Relaxed structures from a DFT study of an N vacancy near the interface of Al2O3 on GaN(0001)

They can include metastable forms and reference structures, such as a clean host or a free molecule. Learned potentials proposed many of the starting structures, and made any amorphous part.

A periodic cell (Al52Ga75H4N74O79, charge -2, net moment 1 μB), relaxed in r2SCAN:
284
Lattice="11.4785 0 0 -0.4415 11.47 0 -0.3313 -0.3754 23.6772" pbc="T T T"
N 0.814 10.068 0.032
N 2.543 4.003 0.081
N 10.966 4.781 0.124
N 7.861 5.425 0.071
N 6.973 8.535 0.148
N 6.554 0.169 0.225
N 0.396 1.658 0.168
N 4.756 6.265 0.166
N 3.92 9.362 0.193
N 1.694 7.055 0.255
N 10.05 7.793 0.306
N 9.187 10.847 0.268
Ga 5.205 1.515 0.721
Ga 2.193 2.189 0.716
Ga 10.524 2.975 0.727
Ga 8.334 0.709 0.816
Ga 7.497 3.577 0.766
Ga 4.344 4.462 0.762
Ga 1.232 5.236 0.817
Ga 6.57 6.72 0.794
Ga 3.488 7.571 0.831
Ga 0.344 8.341 0.847
Ga 5.687 9.828 0.836
Ga 2.564 10.633 0.756
Ga 10.987 11.324 0.794
Ga 9.552 5.958 0.852
Ga 8.695 9.059 0.894
N 8.305 0.671 2.742
N 5.245 1.585 2.701
N 2.123 2.215 2.677
N 10.543 2.967 2.675
N 4.243 4.549 2.705
N 6.487 6.855 2.734
N 2.551 10.667 2.715
N 10.962 11.375 2.731
N 1.186 5.283 2.751
N 9.483 5.96 2.795
N 3.406 7.603 2.762
N 0.321 8.331 2.778
N 8.718 9.093 2.812
N 5.64 9.906 2.767
Ga 8.636 2.59 3.098
Ga 3.482 1 3.35
Ga 6.516 0.253 3.357
Ga 0.356 1.701 3.35
Ga 5.762 3.483 3.404
Ga 2.522 3.997 3.363
Ga 10.885 4.747 3.378
Ga 4.734 6.312 3.363
Ga 1.649 7.057 3.4
Ga 10.007 7.763 3.398
Ga 6.943 8.603 3.41
Ga 3.867 9.392 3.376
Ga 0.798 10.121 3.4
Ga 9.183 10.893 3.392
Ga 7.605 5.38 3.461
N 8.692 2.519 5.213
N 6.502 0.21 5.314
N 3.41 0.956 5.311
N 0.329 1.71 5.312
N 2.518 4.005 5.327
N 10.919 4.769 5.339
N 4.737 6.317 5.328
N 10.047 7.827 5.35
N 3.855 9.379 5.331
N 0.774 10.122 5.347
N 9.172 10.903 5.343
N 5.602 3.244 5.38
N 7.832 5.572 5.418
N 1.646 7.059 5.351
N 6.948 8.618 5.358
Ga 8.277 0.738 5.91
Ga 10.454 2.977 5.924
Ga 11.376 -0.065 5.984
Ga 5.169 1.47 5.958
Ga 2.085 2.221 5.97
Ga 7.387 3.763 5.957
Ga 4.287 4.527 5.95
Ga 1.198 5.273 5.984
Ga 9.596 6.046 5.981
Ga 6.504 6.833 5.981
Ga 3.413 7.59 5.958
Ga 0.327 8.339 5.985
Ga 8.729 9.115 5.974
Ga 5.624 9.904 5.959
Ga 2.532 10.652 5.972
N -0.089 -0.081 7.947
N 8.278 0.694 7.893
N 5.157 1.462 7.916
N 2.08 2.215 7.94
N 10.492 2.964 7.915
N 7.4 3.751 7.925
N 4.29 4.536 7.9
N 9.6 6.04 7.941
N 6.514 6.841 7.931
N 3.406 7.595 7.914
N 0.331 8.33 7.946
N 8.749 9.108 7.932
N 5.617 9.904 7.915
N 2.517 10.645 7.928
N 1.199 5.274 7.965
Ga 8.722 2.466 8.538
Ga 5.617 3.25 8.506
Ga 2.55 3.993 8.547
Ga 4.744 6.322 8.506
Ga 6.962 8.64 8.524
Ga 3.849 9.383 8.542
Ga 6.502 0.225 8.552
Ga 3.406 0.946 8.585
Ga 0.326 1.689 8.611
Ga 10.888 4.753 8.572
Ga 7.827 5.545 8.553
Ga 1.657 7.07 8.577
Ga 10.052 7.806 8.59
Ga 0.775 10.1 8.609
Ga 9.175 10.903 8.564
N 5.615 3.266 10.446
N 4.762 6.335 10.433
N 6.475 0.265 10.512
N 3.386 0.935 10.548
N 8.727 2.462 10.486
N 2.586 3.984 10.515
N 7.8 5.546 10.529
N 6.976 8.683 10.462
N 3.842 9.388 10.491
N 9.202 10.899 10.523
N 0.329 1.644 10.624
N 10.861 4.748 10.56
N 1.683 7.039 10.572
N 10.057 7.766 10.552
N 0.79 10.03 10.581
Ga 7.379 3.731 11.05
Ga 1.207 5.223 11.003
Ga 10.463 2.935 11.141
Ga 4.36 4.569 11.076
Ga 6.498 6.883 11.066
Ga 3.471 7.601 11.096
Ga 8.762 9.124 11.092
Ga 5.62 9.939 11.064
Ga 8.268 0.68 11.177
Ga 5.129 1.534 11.175
Ga 2.104 2.221 11.194
Ga 2.524 10.624 11.206
Ga 9.523 6.027 11.27
Ga 0.327 8.248 11.255
Ga -0.524 11.281 11.291
H 8.3 0.623 12.712
O 1.095 5.024 12.841
O 6.568 7.389 12.84
O 7.305 3.374 12.883
O 4.757 4.784 12.932
O 3.866 7.523 12.904
O 9.062 8.967 12.929
O 5.331 10.005 12.888
O 4.766 1.948 12.965
O 1.831 2.447 13.043
O 10.39 2.998 13.091
O 9.018 6.133 13.145
O -0.258 10.697 13.094
O 2.551 10.84 13.1
O 0.216 7.855 13.179
Al 8.129 7.672 13.656
Al 5.598 3.317 13.753
Al 0.512 3.577 13.788
Al 5.288 8.389 13.809
Al 8.721 2.902 13.884
Al 4.017 6.078 13.922
Al 0.829 6.373 13.938
Al 4.159 10.898 13.946
Al 10.563 9.195 14.066
Al 1.124 11.14 14.294
Al 2.859 2.396 14.509
O 8.645 1.33 14.754
O -0.297 5.235 14.836
O 2.417 6.196 14.769
Al 9.334 5.736 14.916
O 6.963 8.618 14.859
O 5.527 0.472 15.02
O 4.123 3.59 15.014
O 4.246 9.423 14.982
O 0.408 0.793 15.143
O 5.075 6.861 15.068
O 9.65 7.623 15.11
O 3.04 0.75 15.231
O 6.647 2.975 15.237
O 8.972 4.013 15.188
O 0.719 9.64 15.241
O 9.442 10.24 15.222
Al 10.14 0.498 15.351
O 1.367 3.143 15.357
Al 7.017 1.172 15.597
O 7.52 5.933 15.658
Al 7.962 9.631 15.948
Al 6.499 7.312 16.127
Al 7.463 4.214 16.301
Al 4.491 0.84 16.513
Al 2.413 6.476 16.519
Al 0.631 1.953 16.62
Al -0.171 5.045 16.637
O 7.245 11.083 16.553
Al 4.351 3.952 16.741
Al 4.069 9.149 16.671
O 10.327 1.412 16.834
O 2.581 8.206 16.843
O 0.749 6.456 16.937
Al 0.988 9.121 16.895
O 9.722 5.821 16.962
Al 9.628 7.605 17.021
O 7.974 8.26 17.083
O 6.148 1.432 17.217
O 3.82 2.363 17.311
O 5.931 4.514 17.383
O 3.242 5.21 17.416
O 5.333 8.05 17.352
O 10.785 8.888 17.434
O -0.03 3.523 17.496
O 3.985 10.746 17.462
O 8.514 3.808 17.775
Al 9.585 2.455 18.015
Al 7.152 0.357 18.08
O 1.487 1.349 18.086
O 1.579 9.851 18.475
O 8.508 1.18 18.738
Al 9.068 5.352 18.704
Al 3.361 2.331 19.022
O 9.712 7.226 19.005
Al 5.084 7.669 19.07
Al 10.277 9.266 19.126
Al 1.544 -0.029 19.205
Al 5.911 4.641 19.22
O 2.145 3.662 19.328
O 8.684 10.096 19.294
O 5.919 10.779 19.253
O -0.613 10.982 19.311
Al 0.322 3.456 19.384
O 10.732 4.958 19.413
Al 2.943 5.307 19.378
O 4.658 6.005 19.415
O 3.76 8.807 19.41
Al 4.1 10.646 19.366
O 10.577 2.177 19.497
O 1.7 6.631 19.463
Al 9.878 0.464 19.634
O 3.407 0.599 19.589
O 4.829 3.277 19.683
O 7.551 5.207 19.706
Al 1.963 8.436 19.651
Al -0.173 6.654 19.81
O 6.52 8.071 19.929
Al 7.131 9.665 19.857
O 0.143 8.483 20.067
O 1.6 -0.291 21.138
O 9.338 0.568 21.342
O 6.764 2.1 21.286
O 0.551 3.626 21.3
O 3.061 5.121 21.295
O 3.988 10.613 21.318
O 3.411 2.28 21.53
O 8.991 3.856 21.546
O 5.818 4.777 21.522
O 10.798 6.303 21.545
O 2.062 8.642 21.466
Al 5.279 2.939 21.596
O 7.268 9.73 21.622
Al 3.18 0.452 21.703
Al 7.615 5.096 21.693
O 8.029 6.887 21.744
O 4.839 7.637 21.729
O 10.039 9.223 21.715
Al 8.396 2.102 21.812
Al 0.495 9.575 21.771
Al 2.247 3.637 21.884
Al 10.624 4.511 21.937
Al 6.646 8.048 21.9
Al 4.485 5.891 21.995
Al 3.68 8.999 22.026
Al 8.79 10.451 22.134
Al 9.639 7.492 22.162
H 0.051 1.25 22.824
H 6.223 -0.224 22.88
H 1.357 6.706 22.912
N 8.536 1.979 23.641
N 5.305 2.866 23.639
N 3.134 0.512 23.662

A periodic cell (Al52Ga75H4N74O79, charge -2, net moment 1 μB), relaxed in r2SCAN:
284
Lattice="11.4785 0 0 -0.4415 11.47 0 -0.3313 -0.3754 23.6772" pbc="T T T"
N 0.77 10.084 0.033
N 8.682 2.494 0.134
N 2.478 4.001 0.05
N 10.934 4.794 0.132
N 7.83 5.447 0.054
N 6.54 0.169 0.222
N 0.296 1.693 0.185
N 4.746 6.26 0.159
N 6.952 8.531 0.173
N 3.901 9.367 0.194
N 1.68 7.065 0.252
N 10.025 7.83 0.303
N 9.124 10.907 0.311
Ga 5.125 1.463 0.609
Ga 2.127 2.191 0.69
Ga 7.143 3.692 0.739
Ga 4.271 4.458 0.703
Ga 2.527 10.622 0.745
Ga 10.435 3.02 0.789
Ga 1.208 5.246 0.807
Ga 9.542 5.992 0.829
Ga 6.563 6.707 0.814
Ga 3.486 7.568 0.826
Ga 0.33 8.353 0.843
Ga 5.671 9.826 0.841
Ga 10.947 11.343 0.809
Ga 8.28 0.782 0.901
Ga 8.671 9.091 0.91
N 5.176 1.403 2.599
N 2.124 2.2 2.655
N 10.559 2.994 2.724
N 4.295 4.492 2.662
N 1.264 5.277 2.741
N 2.55 10.62 2.703
N 10.959 11.384 2.746
N 8.298 0.838 2.822
N 9.673 6.054 2.762
N 6.622 6.676 2.77
N 3.481 7.563 2.756
N 0.379 8.342 2.772
N 8.734 9.129 2.826
N 5.692 9.841 2.772
Ga 5.792 3.243 3.017
Ga 3.452 0.944 3.326
Ga 2.576 3.97 3.349
Ga 4.811 6.244 3.347
Ga 6.533 0.211 3.357
Ga 0.37 1.707 3.362
Ga 10.985 4.77 3.393
Ga 1.707 7.053 3.393
Ga 10.078 7.831 3.402
Ga 6.99 8.514 3.416
Ga 3.897 9.365 3.369
Ga 0.808 10.123 3.405
Ga 9.167 10.953 3.411
Ga 8.734 2.74 3.469
Ga 7.993 5.293 3.452
N 5.723 3.241 5.159
N 6.548 0.186 5.31
N 3.459 0.946 5.288
N 0.382 1.699 5.323
N 2.578 3.984 5.309
N 4.79 6.293 5.304
N 1.694 7.05 5.342
N 3.892 9.361 5.321
N 8.796 2.461 5.427
N 10.981 4.758 5.355
N 7.893 5.548 5.404
N 10.095 7.821 5.354
N 6.991 8.592 5.357
N 0.812 10.117 5.35
N 9.209 10.888 5.357
Ga 5.234 1.491 5.888
Ga 4.381 4.479 5.869
Ga 3.465 7.566 5.945
Ga -0.063 -0.074 5.997
Ga 8.315 0.685 5.976
Ga 2.141 2.205 5.966
Ga 10.556 2.971 6.01
Ga 7.439 3.744 5.958
Ga 1.267 5.263 5.986
Ga 9.656 6.038 5.996
Ga 6.557 6.802 5.963
Ga 0.377 8.332 5.991
Ga 8.77 9.098 5.978
Ga 5.659 9.881 5.951
Ga 2.578 10.642 5.967
N 4.346 4.508 7.842
N 8.314 0.667 7.935
N 5.203 1.467 7.864
N 2.124 2.204 7.934
N 7.433 3.744 7.923
N 9.643 6.029 7.947
N 6.559 6.825 7.915
N 3.451 7.577 7.901
N 0.373 8.32 7.95
N 8.788 9.095 7.935
N 5.653 9.889 7.906
N 2.559 10.636 7.922
N -0.052 -0.089 7.958
N 10.553 2.959 7.973
N 1.249 5.264 7.963
Ga 6.527 0.214 8.543
Ga 8.76 2.456 8.54
Ga 5.657 3.239 8.503
Ga 2.605 3.982 8.53
Ga 4.788 6.295 8.481
Ga 6.997 8.626 8.517
Ga 3.887 9.367 8.534
Ga 3.456 0.941 8.568
Ga 0.381 1.673 8.638
Ga 10.939 4.754 8.594
Ga 7.866 5.534 8.556
Ga 1.702 7.059 8.575
Ga 10.092 7.798 8.596
Ga 0.816 10.092 8.614
Ga 9.216 10.884 8.584
N 5.645 3.258 10.439
N 4.795 6.32 10.415
N 6.501 0.256 10.5
N 3.421 0.929 10.536
N 8.755 2.456 10.49
N 2.621 3.976 10.506
N 7.832 5.538 10.53
N 7.006 8.674 10.455
N 3.871 9.38 10.483
N 9.237 10.892 10.536
N 0.366 1.638 10.642
N 10.894 4.747 10.574
N 1.713 7.031 10.57
N 10.087 7.761 10.556
N 0.821 10.025 10.586
Ga 1.244 5.215 11.005
Ga 10.49 2.929 11.144
Ga 7.407 3.724 11.052
Ga 4.391 4.56 11.073
Ga 6.527 6.875 11.061
Ga 3.504 7.591 11.079
Ga 8.79 9.116 11.093
Ga 5.648 9.932 11.053
Ga 8.294 0.673 11.174
Ga 5.164 1.524 11.167
Ga 2.143 2.216 11.205
Ga 2.556 10.62 11.207
Ga 9.551 6.023 11.279
Ga 0.358 8.243 11.258
Ga -0.492 11.276 11.302
H 8.308 0.615 12.709
O 1.104 5.025 12.844
O 6.583 7.387 12.836
O 7.314 3.375 12.885
O 4.762 4.771 12.935
O 3.887 7.517 12.889
O 9.075 8.972 12.931
O 5.352 10.007 12.877
O 4.813 1.918 12.953
O 1.845 2.456 13.054
O 10.395 2.997 13.098
O 9.027 6.136 13.148
O -0.243 10.708 13.105
O 2.564 10.85 13.105
O 0.224 7.858 13.181
Al 8.141 7.679 13.659
Al 5.599 3.303 13.751
Al 0.51 3.586 13.788
Al 5.3 8.389 13.797
Al 8.725 2.905 13.887
Al 4.026 6.077 13.914
Al 0.831 6.376 13.937
Al 4.181 10.903 13.928
Al 10.571 9.207 14.07
Al 1.132 11.147 14.314
Al 2.828 2.405 14.547
O 8.633 1.333 14.756
O -0.3 5.241 14.833
O 2.425 6.198 14.756
Al 9.328 5.739 14.919
O 6.961 8.623 14.854
O 5.511 0.476 15.032
O 4.115 3.574 15.022
O 4.255 9.425 14.964
O 5.075 6.864 15.065
O 9.633 7.63 15.112
O 0.403 0.794 15.171
O 6.637 2.978 15.241
O 8.96 4.021 15.189
O 0.705 9.634 15.243
O 9.433 10.252 15.222
O 3.015 0.758 15.252
Al 10.131 0.509 15.36
O 1.345 3.155 15.368
Al 7.003 1.179 15.602
O 7.513 5.941 15.675
Al 7.95 9.645 15.943
Al 6.49 7.324 16.128
Al 7.442 4.222 16.301
Al 4.47 0.847 16.522
Al 2.417 6.495 16.5
Al 0.604 1.978 16.637
Al -0.17 5.075 16.636
O 7.23 11.092 16.56
Al 4.064 9.159 16.65
O 10.303 1.447 16.833
Al 4.327 3.948 16.754
O 2.583 8.218 16.831
O 0.739 6.513 16.891
Al 0.961 9.082 16.89
O 9.718 5.833 16.963
Al 9.602 7.616 17.022
O 7.954 8.28 17.086
O 6.128 1.44 17.222
O 3.787 2.364 17.33
O 5.906 4.517 17.39
O 3.214 5.219 17.408
O 5.318 8.061 17.351
O 10.749 8.905 17.437
O -0.037 3.558 17.502
O 3.968 10.744 17.455
O 8.49 3.82 17.774
Al 9.54 2.455 18.027
Al 7.125 0.359 18.086
O 1.46 1.388 18.12
O 1.529 9.84 18.468
Al 9.041 5.365 18.694
O 8.477 1.181 18.752
Al 3.272 2.322 19.038
O 9.674 7.243 19.002
Al 5.054 7.682 19.067
Al 10.235 9.3 19.122
Al 1.499 -0.033 19.192
Al 5.88 4.656 19.228
O 2.096 3.703 19.318
O 5.883 10.789 19.259
O -0.669 11.02 19.294
Al 0.279 3.485 19.382
O 10.69 4.982 19.42
Al 2.9 5.331 19.369
O 4.62 6.02 19.409
O 3.721 8.807 19.415
O 8.646 10.12 19.359
Al 4.067 10.64 19.356
O 10.538 2.203 19.503
O 1.646 6.652 19.458
O 3.362 0.564 19.56
Al 9.834 0.506 19.695
O 4.787 3.28 19.675
O 7.53 5.222 19.7
Al 1.919 8.45 19.662
Al -0.224 6.675 19.824
O 6.48 8.089 19.944
Al 7.086 9.684 19.888
O 0.086 8.51 20.091
O 1.537 -0.305 21.112
O 6.73 2.108 21.281
O 0.496 3.65 21.29
O 3.029 5.13 21.291
O 3.943 10.618 21.314
O 9.287 0.634 21.426
O 3.262 2.256 21.405
Al 5.215 2.933 21.51
O 5.794 4.792 21.484
O 2.021 8.647 21.477
O 8.949 3.862 21.578
O 10.752 6.322 21.556
Al 3.105 0.442 21.659
Al 7.585 5.119 21.679
O 7.998 6.91 21.741
O 4.807 7.645 21.739
O 9.986 9.266 21.747
O 7.214 9.751 21.654
Al 0.443 9.582 21.774
Al 8.311 2.151 21.929
Al 2.189 3.643 21.851
Al 10.581 4.526 21.945
Al 6.609 8.057 21.919
Al 4.462 5.893 21.984
Al 3.645 9.006 22.025
Al 9.601 7.526 22.163
Al 8.73 10.487 22.175
H -0.06 1.293 22.841
H 6.29 -0.259 22.883
H 1.35 6.721 22.909
N 5.112 2.83 23.454
N 3.043 0.497 23.611

A periodic cell (Al52Ga75H4N74O79, charge -1), relaxed in r2SCAN:
284
Lattice="11.4785 0 0 -0.4415 11.47 0 -0.3313 -0.3754 23.6772" pbc="T T T"
N 0.801 10.116 0.046
N 2.55 4.017 0.11
N 10.963 4.789 0.135
N 6.969 8.602 0.132
N 6.539 0.195 0.235
N 0.319 1.721 0.231
N 8.698 2.523 0.151
N 4.756 6.269 0.167
N 3.905 9.373 0.196
N 1.686 7.066 0.26
N 10.064 7.882 0.27
N 9.154 10.929 0.288
Ga 5.179 1.521 0.69
Ga 2.153 2.207 0.727
Ga 6.566 6.796 0.742
Ga 10.428 3.03 0.832
Ga 7.392 3.957 0.751
Ga 4.359 4.465 0.797
Ga 1.232 5.241 0.825
Ga 9.597 6.048 0.768
Ga 3.488 7.572 0.825
Ga 0.355 8.377 0.839
Ga 5.67 9.852 0.833
Ga 2.554 10.645 0.759
Ga 10.964 11.359 0.816
Ga 8.29 0.773 0.873
Ga 8.69 9.115 0.882
N 5.159 1.393 2.666
N 2.078 2.192 2.695
N 9.642 6.021 2.715
N 6.521 6.815 2.698
N 2.534 10.602 2.72
N 8.276 0.622 2.786
N 10.362 2.955 2.779
N 4.423 4.407 2.759
N 1.244 5.223 2.762
N 3.437 7.525 2.76
N 0.359 8.32 2.772
N 8.729 9.077 2.802
N 5.637 9.829 2.767
N 10.95 11.369 2.756
Ga 7.807 5.367 3.083
Ga 6.491 0.151 3.375
Ga 3.414 0.924 3.351
Ga 0.288 1.708 3.376
Ga 5.869 3.074 3.43
Ga 2.607 3.947 3.373
Ga 10.918 4.719 3.385
Ga 4.789 6.231 3.351
Ga 1.669 7.017 3.395
Ga 10.054 7.784 3.383
Ga 6.962 8.553 3.402
Ga 3.864 9.327 3.372
Ga 0.79 10.101 3.409
Ga 9.178 10.865 3.407
Ga 8.458 2.448 3.483
N 7.831 5.44 5.192
N 6.508 0.145 5.335
N 3.414 0.905 5.316
N 0.343 1.668 5.334
N 2.533 3.96 5.333
N 10.936 4.718 5.342
N 4.752 6.261 5.31
N 1.658 7.017 5.345
N 10.052 7.773 5.336
N 6.964 8.553 5.347
N 3.858 9.328 5.327
N 8.748 2.414 5.437
N 5.611 3.187 5.395
N 0.773 10.078 5.356
N 9.179 10.847 5.36
Ga 4.304 4.475 5.942
Ga 9.571 5.975 5.912
Ga 6.546 6.734 5.897
Ga 3.431 7.537 5.946
Ga 8.278 0.633 5.998
Ga 5.173 1.406 5.98
Ga 2.1 2.176 5.978
Ga 10.506 2.934 5.997
Ga 7.398 3.704 5.964
Ga 1.212 5.234 5.981
Ga 0.332 8.289 5.984
Ga 8.741 9.056 5.973
Ga 5.629 9.831 5.962
Ga 2.535 10.6 5.977
Ga 10.94 11.362 5.999
N 5.165 1.414 7.928
N 2.091 2.175 7.946
N 7.407 3.719 7.928
N 4.3 4.494 7.893
N 9.59 5.991 7.89
N 6.542 6.779 7.867
N 3.42 7.549 7.901
N 0.338 8.285 7.942
N 8.759 9.062 7.927
N 5.624 9.851 7.915
N 2.524 10.602 7.931
N -0.082 -0.12 7.959
N 8.281 0.63 7.951
N 10.519 2.929 7.966
N 1.206 5.237 7.961
Ga 8.731 2.425 8.543
Ga 5.624 3.209 8.505
Ga 2.56 3.957 8.545
Ga 4.77 6.28 8.48
Ga 6.971 8.58 8.503
Ga 3.856 9.337 8.54
Ga 6.501 0.17 8.577
Ga 3.413 0.904 8.594
Ga 0.344 1.645 8.635
Ga 10.892 4.731 8.572
Ga 7.836 5.504 8.558
Ga 1.672 7.031 8.569
Ga 10.055 7.752 8.57
Ga 0.781 10.056 8.611
Ga 9.188 10.848 8.587
N 5.622 3.234 10.441
N 4.779 6.308 10.409
N 6.981 8.645 10.443
N 6.476 0.232 10.527
N 8.734 2.43 10.49
N 2.592 3.958 10.509
N 7.808 5.518 10.527
N 10.063 7.73 10.533
N 3.846 9.357 10.484
N 9.212 10.864 10.534
N 3.39 0.905 10.552
N 0.338 1.615 10.635
N 10.867 4.73 10.557
N 1.693 7.011 10.559
N 0.795 9.999 10.58
Ga 7.386 3.7 11.044
Ga 1.216 5.2 11.001
Ga 10.469 2.913 11.14
Ga 4.37 4.545 11.063
Ga 6.505 6.853 11.074
Ga 3.484 7.569 11.085
Ga 8.767 9.087 11.084
Ga 5.625 9.902 11.065
Ga 8.275 0.648 11.187
Ga 5.133 1.508 11.184
Ga 2.114 2.196 11.201
Ga 0.332 8.218 11.245
Ga 2.531 10.591 11.21
Ga 9.528 6.004 11.277
Ga -0.517 11.252 11.298
H 8.315 0.588 12.721
O 1.109 5.024 12.838
O 6.576 7.381 12.838
O 7.313 3.362 12.875
O 4.775 4.784 12.908
O 3.874 7.502 12.891
O 9.069 8.955 12.918
O 5.324 9.991 12.882
O 4.758 1.954 12.962
O 1.834 2.445 13.039
O 10.398 3.003 13.084
O 9.031 6.131 13.142
O -0.253 10.699 13.095
O 2.552 10.828 13.094
O 0.222 7.849 13.16
Al 5.605 3.322 13.744
Al 8.133 7.67 13.663
Al 0.519 3.583 13.789
Al 5.286 8.381 13.809
Al 8.731 2.912 13.883
Al 4.025 6.061 13.921
Al 0.84 6.377 13.934
Al 4.159 10.896 13.947
Al 10.563 9.195 14.068
Al 1.128 11.136 14.298
Al 2.872 2.401 14.499
O 8.655 1.342 14.75
O -0.284 5.238 14.831
O 2.424 6.207 14.765
Al 9.345 5.746 14.922
O 6.961 8.628 14.853
O 5.544 0.472 15.009
O 4.122 3.624 14.993
O 4.244 9.423 14.979
O 5.078 6.859 15.065
O 9.654 7.638 15.103
O 3.06 0.749 15.211
O 0.422 0.788 15.162
O 6.647 2.989 15.228
O 8.972 4.027 15.182
O 0.712 9.629 15.233
O 9.437 10.254 15.209
O 1.379 3.144 15.349
Al 10.148 0.509 15.362
Al 7.028 1.185 15.589
O 7.526 5.953 15.65
Al 7.957 9.65 15.941
Al 6.498 7.328 16.129
Al 7.459 4.232 16.292
Al 4.505 0.855 16.499
Al 2.42 6.511 16.511
Al 0.638 1.982 16.622
Al -0.154 5.081 16.635
O 7.259 11.107 16.562
Al 4.347 3.982 16.726
Al 4.066 9.177 16.671
O 10.336 1.453 16.83
O 9.73 5.841 16.943
O 0.744 6.519 16.907
O 2.583 8.236 16.852
Al 0.974 9.121 16.895
Al 9.625 7.63 17.029
O 7.969 8.281 17.079
O 6.154 1.457 17.202
O 3.821 2.384 17.276
O 5.325 8.072 17.347
O 5.925 4.541 17.374
O 3.23 5.233 17.409
O 10.762 8.937 17.436
O -0.007 3.562 17.494
O 3.976 10.774 17.462
O 8.515 3.835 17.767
Al 9.584 2.481 18.017
Al 7.159 0.397 18.081
O 1.514 1.397 18.098
O 1.549 9.879 18.478
Al 9.071 5.38 18.681
O 8.509 1.217 18.752
Al 3.319 2.346 18.971
O 9.703 7.235 18.982
Al 5.063 7.706 19.064
Al 10.273 9.343 19.123
Al 1.536 0.007 19.211
Al 5.89 4.664 19.214
O 2.139 3.694 19.328
O 8.679 10.154 19.344
O 5.905 10.837 19.252
O -0.629 11.054 19.329
Al 0.322 3.497 19.387
O 10.725 4.985 19.417
Al 2.931 5.337 19.38
O 4.644 6.039 19.41
O 3.739 8.841 19.418
Al 4.092 10.681 19.369
O 10.582 2.223 19.499
O 1.681 6.664 19.463
O 3.398 0.631 19.6
Al 9.864 0.543 19.699
O 4.806 3.292 19.664
O 7.544 5.25 19.678
Al 1.938 8.47 19.657
Al -0.193 6.684 19.811
O 6.48 8.148 19.93
Al 7.112 9.731 19.867
O 0.109 8.518 20.074
O 1.589 -0.247 21.144
O 6.733 2.096 21.321
O 0.555 3.658 21.313
O 3.053 5.148 21.302
O 3.976 10.64 21.329
O 9.32 0.68 21.429
O 5.818 4.801 21.484
O 10.781 6.331 21.549
O 2.035 8.681 21.473
O 3.42 2.311 21.566
Al 5.261 2.966 21.575
O 8.973 3.884 21.559
Al 7.629 5.207 21.605
O 8.049 7.017 21.643
O 7.242 9.811 21.63
Al 3.172 0.484 21.7
O 4.83 7.661 21.741
O 10.038 9.321 21.73
Al 0.479 9.634 21.782
Al 8.326 2.184 21.936
Al 2.249 3.663 21.904
Al 10.614 4.529 21.939
Al 6.638 8.116 21.882
Al 4.488 5.909 21.987
Al 3.663 9.02 22.023
Al 9.646 7.573 22.124
Al 8.764 10.524 22.153
H 6.25 -0.209 22.892
H -0.054 1.341 22.887
H 1.347 6.707 22.917
N 7.573 5.262 23.566
N 3.098 0.535 23.664
N 5.309 2.903 23.662
